Relaxed surfaces of Fe4Ni5Al10 (I4/m)

Miller indices refer to the conventional cell with roughly a = 8.9 Å, c = 5.7 Å. A slab's termination, or an adsorbate's site, needn't be the most stable one. Unless it was free, the lattice is the bulk crystal's, which may come from another functional.

A (120) slab (60 Al, 24 Fe and 30 Ni atoms), relaxed in PBEsol:
114
Lattice="5.6333 0 0 0 20.103 0 0 0 24.2877" pbc="T T F"
Al 1.422 14.057 6.938
Al 4.211 14.057 6.938
Al 1.399 2.005 6.988
Al 4.234 2.005 6.988
Al 1.422 6.022 7.043
Al 4.211 6.022 7.043
Al 1.397 10.072 7.045
Al 4.237 10.072 7.045
Al 1.38 18.083 7.04
Al 4.253 18.083 7.04
Fe 0 0.002 7.247
Ni 2.817 3.994 7.208
Fe 0 4.074 7.172
Ni 2.817 8.05 7.234
Fe 0 12.074 7.23
Ni 2.817 12.063 7.164
Fe 0 16 7.202
Ni 2.817 16.093 7.162
Ni 2.817 20.085 7.233
Ni 0 2.039 9.105
Fe 2.817 1.966 9.133
Al 1.404 4.012 9.125
Al 4.229 4.012 9.125
Fe 2.817 6.058 9.135
Al 1.375 8.051 9.083
Al 4.258 8.051 9.083
Fe 2.817 10.054 9.096
Al 1.432 12.088 9.13
Al 4.201 12.088 9.13
Ni 0 14.071 9.136
Al 1.43 16.067 9.112
Al 4.204 16.067 9.112
Ni 0 18.047 9.136
Ni 0 6.016 9.167
Ni 0 10.08 9.166
Fe 2.817 18.095 9.176
Al 1.382 20.088 9.168
Al 4.251 20.088 9.168
Al 1.382 1.985 11.122
Al 4.251 1.985 11.122
Ni 2.817 3.981 11.107
Fe 0 8.002 11.118
Ni 2.817 8.071 11.085
Al 1.411 10.052 11.131
Al 4.223 10.052 11.131
Fe 0 12.104 11.143
Al 1.429 14.086 11.123
Al 4.204 14.086 11.123
Fe 0 16.082 11.107
Fe 0 4.014 11.185
Al 1.436 6.019 11.152
Al 4.197 6.019 11.152
Ni 2.817 12.041 11.164
Ni 2.817 16.115 11.17
Al 1.381 18.116 11.157
Al 4.252 18.116 11.157
Ni 2.817 20.099 11.152
Al 1.381 0.012 13.135
Al 4.253 0.012 13.135
Fe 2.817 2.017 13.102
Ni 0 6.035 13.135
Al 1.435 8.018 13.131
Al 4.198 8.018 13.131
Ni 0 10.019 13.117
Fe 2.817 14.03 13.145
Ni 0 14.093 13.123
Ni 0 2.05 13.181
Al 1.435 4.046 13.166
Al 4.198 4.046 13.166
Fe 2.817 10.052 13.181
Al 1.387 12.048 13.165
Al 4.246 12.048 13.165
Al 1.406 16.082 13.157
Al 4.227 16.082 13.157
Ni 0 18.063 13.203
Fe 2.817 18.131 13.17
Ni 2.817 0.015 15.12
Al 1.434 6.046 15.119
Al 4.199 6.046 15.119
Fe 0 8.039 15.112
Ni 2.817 16.054 15.122
Al 1.412 2.019 15.163
Al 4.221 2.019 15.163
Ni 2.817 3.992 15.183
Fe 0 4.065 15.155
Ni 2.817 8.087 15.152
Al 1.387 10.067 15.175
Al 4.246 10.067 15.175
Ni 2.817 12.063 15.152
Al 1.385 14.046 15.157
Al 4.248 14.046 15.157
Fe 0 16.08 15.192
Al 1.442 18.083 15.205
Al 4.191 18.083 15.205
Fe 0 20.076 15.153
Fe 2.817 6.029 17.04
Ni 0 2.037 17.08
Fe 2.817 1.957 17.115
Ni 0 6.049 17.055
Ni 0 10.041 17.126
Fe 2.817 10.134 17.086
Ni 0 14.071 17.124
Fe 2.817 14.06 17.058
Ni 0 18.084 17.053
Al 1.394 0.009 17.245
Al 4.239 0.009 17.245
Al 1.437 8.051 17.248
Al 4.197 8.051 17.248
Al 1.42 16.062 17.243
Al 4.213 16.062 17.243
Al 1.418 4.026 17.299
Al 4.216 4.026 17.299
Al 1.394 12.077 17.35
Al 4.239 12.077 17.35

A (312) slab (60 Al, 24 Fe and 30 Ni atoms), relaxed in PBEsol:
114
Lattice="6.9532 0 0 2.3893 16.3633 0 0 0 24.2342" pbc="T T F"
Al 1.141 0.848 7.028
Al 3.492 2.527 7.042
Al 5.807 4.188 6.99
Al 1.14 5.747 7.002
Al 3.48 7.423 7.004
Al 5.794 9.089 6.977
Al 8.094 10.692 6.982
Al 3.436 12.317 7.008
Al 5.782 13.985 7.066
Al 8.129 15.617 7.051
Ni 5.861 1.772 7.233
Ni 3.477 4.98 7.208
Fe 5.796 6.659 7.166
Ni 8.114 8.227 7.154
Fe 3.46 9.871 7.21
Ni 5.772 11.533 7.158
Fe 8.057 13.163 7.198
Ni 3.414 14.719 7.222
Fe 1.187 3.272 7.257
Al 4.599 0.847 9.041
Al 4.673 15.595 9.04
Fe 6.929 0.085 9.106
Ni 2.307 1.679 9.117
Fe 4.615 3.314 9.14
Ni 6.92 5.001 9.099
Al 4.632 5.799 9.108
Fe 2.27 6.588 9.12
Al 6.93 7.465 9.098
Ni 4.582 8.218 9.134
Al 2.275 9.061 9.108
Al 4.679 10.677 9.092
Ni 2.374 11.527 9.143
Al 6.985 12.276 9.112
Al 2.32 13.947 9.142
Al 6.951 2.545 9.19
Al 2.305 4.155 9.155
Fe 4.681 13.149 9.157
Ni 6.984 14.76 9.165
Fe 3.41 0.038 11.076
Al 1.119 0.887 11.12
Ni 5.727 1.657 11.11
Al 3.427 2.5 11.119
Al 5.819 4.142 11.101
Ni 3.512 4.981 11.121
Al 1.169 5.738 11.114
Fe 5.832 6.603 11.137
Al 3.475 7.409 11.114
Ni 8.129 8.198 11.146
Al 5.808 9.049 11.075
Fe 3.489 9.895 11.096
Al 8.111 10.65 11.092
Ni 5.812 11.491 11.112
Al 3.511 12.34 11.146
Ni 3.496 14.805 11.087
Al 8.151 15.594 11.119
Fe 8.129 13.099 11.158
Al 5.816 13.946 11.154
Al 4.614 0.845 13.115
Ni 2.316 1.635 13.148
Al 6.949 2.493 13.08
Fe 4.637 3.34 13.076
Al 2.302 4.099 13.088
Ni 6.954 4.949 13.122
Al 4.654 5.79 13.142
Fe 2.323 6.545 13.138
Ni 4.636 8.241 13.088
Al 2.337 9.03 13.12
Fe 6.933 9.836 13.098
Al 4.643 10.701 13.12
Ni 2.3 11.459 13.113
Al 6.946 12.298 13.133
Al 2.385 13.939 13.115
Ni 7.039 14.782 13.124
Al 4.693 15.553 13.114
Fe 0.013 0.038 13.158
Al 6.957 7.391 13.159
Al 5.814 13.894 15.044
Ni 5.782 1.679 15.069
Al 3.492 2.492 15.092
Fe 1.131 3.29 15.077
Al 5.781 4.164 15.122
Ni 3.438 4.912 15.091
Al 1.134 5.762 15.143
Al 3.537 7.379 15.126
Ni 1.231 8.222 15.1
Al 5.836 8.975 15.137
Fe 3.542 9.852 15.114
Al 8.133 10.64 15.126
Ni 5.845 11.439 15.135
Al 3.507 12.285 15.079
Fe 8.15 13.125 15.095
Ni 3.505 14.761 15.117
Fe 5.837 16.355 15.129
Al 1.139 0.845 15.195
Al 8.167 15.593 15.193
Ni 2.398 1.721 17.012
Fe 4.708 3.276 17.036
Fe 2.352 6.569 17.024
Ni 2.336 11.46 17.027
Fe 4.626 13.168 16.977
Ni 6.904 14.667 17.001
Ni 6.993 4.907 17.077
Ni 4.651 8.212 17.08
Fe 6.969 9.78 17.068
Al 4.636 0.822 17.183
Al 6.983 2.455 17.168
Al 2.376 4.122 17.226
Al 2.332 9.017 17.23
Al 4.672 10.693 17.233
Al 6.959 12.251 17.245
Al 2.321 13.912 17.192
Al 4.671 15.592 17.207
Al 4.671 5.747 17.252
Al 6.971 7.351 17.257

A (101) slab (30 Al, 12 Fe and 15 Ni atoms), relaxed in PBEsol:
57
Lattice="6.9532 0 0 1.141 6.8589 0 0 0 28.012" pbc="T T F"
Al 2.186 6.585 7.144
Al 6.899 2.36 7.529
Ni 1.006 4.589 7.558
Fe 5.847 0.227 7.942
Al 5.662 4.942 7.923
Al 3.503 0.583 8.372
Ni 4.684 2.72 8.365
Fe 3.41 5.335 8.75
Al 2.37 3.143 8.852
Ni 1.212 1.011 9.232
Al 1.132 5.732 9.601
Fe 6.986 3.522 9.721
Al 5.815 1.384 10.009
Ni 5.734 6.07 10.168
Al 4.628 3.927 10.407
Fe 3.461 1.731 10.642
Al 3.452 6.464 10.912
Ni 2.328 4.264 11.129
Al 1.163 2.138 11.384
Al 6.943 4.739 11.847
Ni 5.778 2.604 12.113
Al 4.675 0.406 12.32
Fe 4.631 5.135 12.599
Al 3.476 2.945 12.807
Ni 2.371 0.8 13.081
Al 2.297 5.507 13.245
Fe 1.122 3.353 13.519
Al 6.981 1.168 13.723
Ni 6.953 5.892 14.006
Al 5.784 3.757 14.289
Fe 4.69 1.572 14.493
Al 4.656 6.277 14.767
Ni 3.441 4.126 14.931
Al 2.336 1.981 15.205
Fe 2.322 6.649 15.413
Al 1.138 4.519 15.692
Ni 6.988 2.321 15.899
Al 5.823 0.186 16.165
Al 4.649 2.788 16.628
Ni 3.484 0.661 16.883
Al 3.501 5.32 17.1
Fe 2.351 3.194 17.37
Al 1.184 0.998 17.605
Ni 1.219 5.714 17.844
Al 6.951 3.541 18.003
Fe 5.779 1.403 18.291
Al 5.821 6.052 18.411
Ni 4.601 3.915 18.78
Al 3.442 1.782 19.16
Fe 3.543 6.449 19.262
Ni 1.128 2.205 19.647
Al 2.309 4.342 19.64
Fe 6.919 4.698 20.07
Al 1.291 6.842 20.089
Ni 4.806 0.336 20.454
Al 5.866 2.565 20.483
Al 4.767 5.199 20.868

A (211) slab (40 Al, 16 Fe and 20 Ni atoms), relaxed in PBEsol:
76
Lattice="6.9532 0 0 -3.4229 10.0049 0 0 0 26.8779" pbc="T T F"
Al 3.567 1.106 7.135
Ni 5.744 0.28 7.424
Al -2.272 9.586 7.387
Al 2.302 7.955 7.616
Fe -0.025 8.792 7.648
Al -0.014 6.389 7.915
Ni -2.324 7.232 7.929
Al 4.633 4.819 8.198
Fe 2.307 5.656 8.307
Al 2.326 3.252 8.596
Ni 0.021 4.066 8.562
Fe 4.62 2.471 8.804
Al -0.021 1.673 8.899
Ni 2.298 0.841 9.234
Al 4.59 0.009 9.417
Fe 3.537 9.258 9.553
Al -1.119 8.382 9.702
Ni 1.227 7.651 9.875
Al 3.534 6.812 9.994
Al 1.134 5.23 10.335
Ni 3.445 4.395 10.502
Al -1.168 3.668 10.608
Fe 1.134 2.79 10.799
Al 3.487 2.032 10.968
Ni 5.786 1.255 11.104
Al 1.138 0.416 11.349
Fe 0.028 9.594 11.537
Al 2.37 8.847 11.668
Ni -2.287 8.008 11.81
Al 0.015 7.179 11.961
Fe 2.347 6.438 12.111
Al 4.667 5.605 12.251
Ni 0.037 4.783 12.49
Al 2.34 4.005 12.612
Fe 4.701 3.222 12.791
Al 0.035 2.372 12.943
Ni 2.376 1.626 13.102
Al 4.69 0.802 13.253
Al -1.16 9.202 13.625
Ni 1.154 8.379 13.776
Al 3.495 7.633 13.935
Fe -1.171 6.783 14.087
Al 1.191 6 14.266
Ni 3.493 5.222 14.388
Al -1.137 4.4 14.627
Fe 1.183 3.567 14.767
Al 3.515 2.826 14.917
Ni 5.817 1.997 15.068
Al 1.16 1.158 15.21
Fe 3.502 0.411 15.341
Al 2.392 9.589 15.529
Ni -2.256 8.75 15.773
Al 0.043 7.973 15.91
Fe 2.397 7.215 16.079
Al 4.698 6.336 16.27
Ni 0.085 5.61 16.376
Al 2.397 4.775 16.543
Al -0.004 3.193 16.884
Ni 2.303 2.354 17.003
Al 4.649 1.622 17.176
Fe -0.006 0.747 17.324
Al -1.06 9.996 17.461
Ni 1.232 9.163 17.644
Al 3.551 8.332 17.979
Fe -1.09 7.534 18.074
Ni 3.509 5.938 18.316
Al 1.204 6.752 18.282
Fe 1.224 4.349 18.571
Al -1.102 5.186 18.68
Ni 5.854 2.773 18.949
Al 3.544 3.616 18.963
Fe 3.555 1.213 19.229
Al 1.229 2.05 19.261
Al 5.802 0.419 19.491
Ni -2.214 9.725 19.454
Al -0.037 8.899 19.743

A (130) slab (40 Al, 16 Fe and 20 Ni atoms), relaxed in PBEsol with the first 30 atoms held:
76
Lattice="5.6333 0 0 2.8166 14.215 0 0 0 25.248" pbc="T T F"
Fe 2.817 9.648 10.521
Al 4.255 11.636 10.795
Al 7.012 11.636 10.795
Fe 2.817 13.607 11.032
Ni 5.633 13.684 11.007
Al 1.408 1.421 11.334
Al 4.225 1.421 11.334
Fe 5.633 3.451 11.637
Ni 2.817 3.373 11.662
Al 1.438 5.422 11.874
Al 4.195 5.422 11.874
Fe 5.633 7.41 12.148
Ni 2.817 7.435 12.225
Al 4.255 9.411 12.492
Al 7.012 9.411 12.492
Ni 2.817 11.372 12.756
Al 4.255 13.333 13.02
Al 7.012 13.333 13.02
Ni 5.633 1.094 13.286
Fe 2.817 1.119 13.364
Al 1.378 3.107 13.638
Al 4.255 3.107 13.638
Fe 2.817 5.078 13.875
Ni 5.633 5.155 13.85
Al 1.408 7.107 14.177
Al 4.225 7.107 14.177
Fe 2.817 9.137 14.48
Ni 5.633 9.059 14.505
Al 4.255 11.108 14.717
Al 7.012 11.108 14.717
Ni 2.817 0.142 7.281
Al 1.392 2.109 7.342
Al 4.241 2.109 7.342
Ni 2.817 4.02 7.711
Al 1.425 6.004 7.736
Al 4.208 6.004 7.736
Fe 5.633 4.027 7.772
Fe 5.633 7.869 8.273
Ni 2.817 7.965 8.251
Al 4.261 9.935 8.392
Al 7.006 9.935 8.392
Fe 5.633 11.926 8.829
Ni 2.817 11.84 8.873
Al 4.171 13.858 9.006
Al 7.096 13.858 9.006
Fe 2.817 1.679 9.311
Ni 5.633 1.694 9.386
Al 1.432 3.701 9.652
Al 4.201 3.701 9.652
Ni 5.633 5.676 9.918
Al 4.206 7.662 10.176
Al 7.06 7.662 10.176
Ni 5.633 9.627 10.469
Fe 2.817 13.075 14.983
Ni 5.633 13.119 15.036
Al 1.387 0.855 15.329
Al 4.246 0.855 15.329
Ni 2.817 2.841 15.59
Al 1.386 4.817 15.846
Al 4.247 4.817 15.846
Ni 2.817 6.868 16.149
Fe 5.633 6.876 16.25
Al 4.23 8.89 16.576
Al 7.037 8.89 16.576
Ni 2.817 10.873 16.638
Fe 5.633 10.87 16.625
Al 4.25 12.802 17.119
Al 7.016 12.802 17.119
Fe 2.817 0.644 17.229
Ni 5.633 0.541 17.254
Fe 2.817 4.426 17.727
Al 1.381 2.487 17.774
Al 4.252 2.487 17.774
Ni 5.633 4.471 17.793
Al 1.434 6.322 18.105
Al 4.2 6.322 18.105

A (110) slab (40 Al, 16 Fe and 20 Ni atoms), relaxed in PBEsol:
76
Lattice="5.6333 0 0 0 12.7143 0 0 0 26.8543" pbc="T T F"
Ni 2.817 0.02 7.318
Al 1.419 10.797 7.698
Al 4.215 10.797 7.698
Al 1.431 4.316 7.75
Al 4.202 4.316 7.75
Fe 2.817 2.49 8.312
Ni 0 2.561 8.413
Fe 0 9.024 8.376
Ni 2.817 8.961 8.433
Al 1.396 7.061 8.805
Al 4.237 7.061 8.805
Al 1.35 0.667 8.976
Al 4.283 0.667 8.976
Fe 0 5.163 9.513
Ni 2.817 5.141 9.597
Fe 2.817 11.499 9.634
Ni 0 11.46 9.697
Al 1.419 3.182 10.234
Al 4.214 3.182 10.234
Al 1.409 9.549 10.266
Al 4.224 9.549 10.266
Ni 0 7.634 10.8
Fe 0 1.236 10.943
Ni 2.817 1.296 10.87
Fe 2.817 7.574 10.866
Al 1.374 5.719 11.508
Al 4.259 5.719 11.508
Al 1.439 12.084 11.574
Al 4.195 12.084 11.574
Ni 0 3.757 12.118
Fe 2.817 3.827 12.171
Ni 2.817 10.128 12.153
Fe 0 10.179 12.221
Al 1.443 1.882 12.814
Al 4.191 1.882 12.814
Al 1.381 8.224 12.76
Al 4.252 8.224 12.76
Ni 2.817 6.348 13.396
Ni 0 0.009 13.459
Al 1.374 4.475 14.04
Al 4.259 4.475 14.04
Al 1.436 10.847 14.094
Al 4.198 10.847 14.094
Fe 2.817 8.893 14.633
Fe 0 2.53 14.683
Ni 2.817 2.6 14.736
Ni 0 8.943 14.702
Al 1.442 0.638 15.346
Al 4.191 0.638 15.346
Al 1.378 6.988 15.28
Al 4.255 6.988 15.28
Fe 2.817 5.121 15.912
Ni 0 5.061 15.985
Fe 0 11.497 15.989
Ni 2.817 11.437 16.054
Al 1.398 3.175 16.62
Al 4.236 3.175 16.62
Al 1.408 9.522 16.588
Al 4.226 9.522 16.588
Fe 0 7.572 17.22
Ni 2.817 7.611 17.157
Ni 0 1.216 17.257
Fe 2.817 1.195 17.341
Al 1.467 5.69 17.878
Al 4.166 5.69 17.878
Al 1.421 12.01 18.049
Al 4.213 12.01 18.049
Ni 2.817 3.797 18.441
Ni 0 10.111 18.421
Fe 0 3.867 18.542
Fe 2.817 10.047 18.478
Al 1.385 2.041 19.104
Al 4.248 2.041 19.104
Al 1.398 8.274 19.156
Al 4.235 8.274 19.156
Ni 0 6.337 19.537

A (130) slab (80 Al, 32 Fe and 40 Ni atoms), relaxed in PBEsol:
152
Lattice="11.2665 0 0 2.8166 14.215 0 0 0 25.512" pbc="T T F"
Ni 8.449 0.152 7.298
Al 7.024 2.127 7.334
Al 9.876 2.124 7.335
Al 1.385 2.194 7.399
Al 4.248 2.197 7.398
Ni 2.813 4.049 7.707
Ni 8.453 4.033 7.709
Al 1.421 6.025 7.738
Al 4.199 6.023 7.738
Al 7.073 6.025 7.736
Al 9.84 6.027 7.737
Fe 5.65 4.071 7.773
Fe 11.25 4.066 7.774
Fe 5.634 7.863 8.284
Fe 11.266 7.887 8.283
Ni 2.806 7.976 8.259
Ni 8.46 7.975 8.26
Al 4.258 9.916 8.392
Al 7.01 9.917 8.39
Al 9.887 9.958 8.393
Al 12.645 9.958 8.395
Fe 11.266 11.947 8.808
Ni 2.865 11.854 8.874
Fe 5.633 11.855 8.905
Ni 8.402 11.854 8.874
Al 4.257 13.855 8.94
Al 7.009 13.855 8.94
Al 12.764 13.85 8.998
Al 9.768 13.85 8.999
Fe 2.816 1.664 9.258
Fe 8.45 1.666 9.294
Ni 5.608 1.678 9.363
Ni 11.292 1.678 9.365
Al 7.064 3.691 9.648
Al 1.429 3.722 9.659
Al 4.202 3.722 9.656
Al 9.838 3.692 9.65
Ni 5.64 5.677 9.92
Ni 11.259 5.682 9.923
Al 4.203 7.659 10.183
Al 7.065 7.662 10.185
Al 9.842 7.671 10.187
Al 12.69 7.669 10.186
Ni 5.633 9.611 10.48
Ni 11.266 9.634 10.466
Fe 2.816 9.663 10.526
Fe 8.451 9.664 10.527
Al 4.256 11.627 10.817
Al 7.011 11.628 10.817
Al 9.887 11.64 10.763
Al 12.646 11.639 10.763
Fe 2.832 13.616 11.045
Fe 8.434 13.616 11.045
Ni 5.633 13.689 11.019
Ni 11.267 13.687 11.012
Al 1.414 1.415 11.319
Al 4.218 1.413 11.319
Al 7.037 1.407 11.315
Al 9.863 1.408 11.315
Ni 2.816 3.379 11.645
Fe 5.632 3.443 11.631
Ni 8.451 3.37 11.64
Fe 11.268 3.448 11.637
Al 1.428 5.421 11.89
Al 4.203 5.416 11.887
Al 7.065 5.412 11.884
Al 9.837 5.417 11.887
Ni 2.815 7.413 12.221
Fe 5.634 7.383 12.155
Ni 8.452 7.412 12.221
Fe 11.265 7.397 12.16
Al 4.252 9.394 12.486
Al 7.015 9.394 12.486
Al 9.885 9.407 12.491
Al 12.648 9.406 12.491
Ni 2.81 11.372 12.756
Ni 8.456 11.372 12.756
Al 9.885 13.338 13.021
Al 12.648 13.337 13.021
Al 4.252 13.35 13.026
Al 7.015 13.35 13.026
Ni 5.635 1.116 13.291
Ni 11.265 1.117 13.291
Fe 2.815 1.146 13.357
Fe 8.451 1.132 13.352
Al 1.385 3.117 13.628
Al 4.247 3.113 13.625
Al 7.022 3.108 13.622
Al 9.879 3.112 13.625
Fe 2.818 5.086 13.881
Ni 5.634 5.15 13.867
Fe 8.449 5.081 13.875
Ni 11.266 5.159 13.872
Al 1.413 7.122 14.197
Al 4.232 7.116 14.193
Al 7.036 7.114 14.193
Al 9.853 7.121 14.197
Fe 2.832 9.128 14.467
Ni 5.634 9.055 14.493
Fe 8.435 9.128 14.467
Ni 11.266 9.057 14.499
Al 4.256 11.116 14.695
Al 7.011 11.117 14.695
Al 9.887 11.105 14.749
Al 12.646 11.104 14.749
Fe 2.816 13.08 14.985
Ni 5.633 13.133 15.032
Fe 8.451 13.081 14.986
Ni 11.267 13.11 15.046
Al 1.385 0.867 15.327
Al 4.247 0.87 15.329
Al 7.026 0.86 15.326
Al 9.875 0.858 15.325
Ni 8.457 2.847 15.589
Ni 2.809 2.852 15.592
Al 1.386 4.838 15.864
Al 4.248 4.807 15.855
Al 7.02 4.807 15.853
Al 9.878 4.837 15.862
Ni 2.842 6.851 16.149
Ni 8.425 6.851 16.147
Fe 11.266 6.863 16.217
Fe 5.633 6.865 16.254
Al 9.769 8.894 16.514
Al 12.765 8.894 16.513
Al 4.257 8.889 16.572
Al 7.01 8.889 16.572
Ni 2.865 10.889 16.638
Fe 5.633 10.889 16.607
Ni 8.402 10.89 16.638
Fe 11.267 10.797 16.704
Al 4.256 12.827 17.122
Al 7.009 12.828 17.12
Al 9.888 12.786 17.117
Al 12.646 12.786 17.119
Fe 8.45 0.642 17.229
Fe 2.815 0.665 17.228
Ni 5.644 0.553 17.253
Ni 11.256 0.554 17.252
Fe 2.8 4.458 17.739
Fe 8.466 4.463 17.738
Al 1.377 2.504 17.776
Al 4.251 2.506 17.774
Al 7.029 2.504 17.774
Al 9.876 2.502 17.775
Ni 5.637 4.48 17.805
Ni 11.263 4.496 17.803
Al 4.202 6.331 18.114
Al 7.065 6.335 18.113
Al 1.426 6.402 18.178
Al 9.84 6.405 18.177
Ni 11.267 8.377 18.214
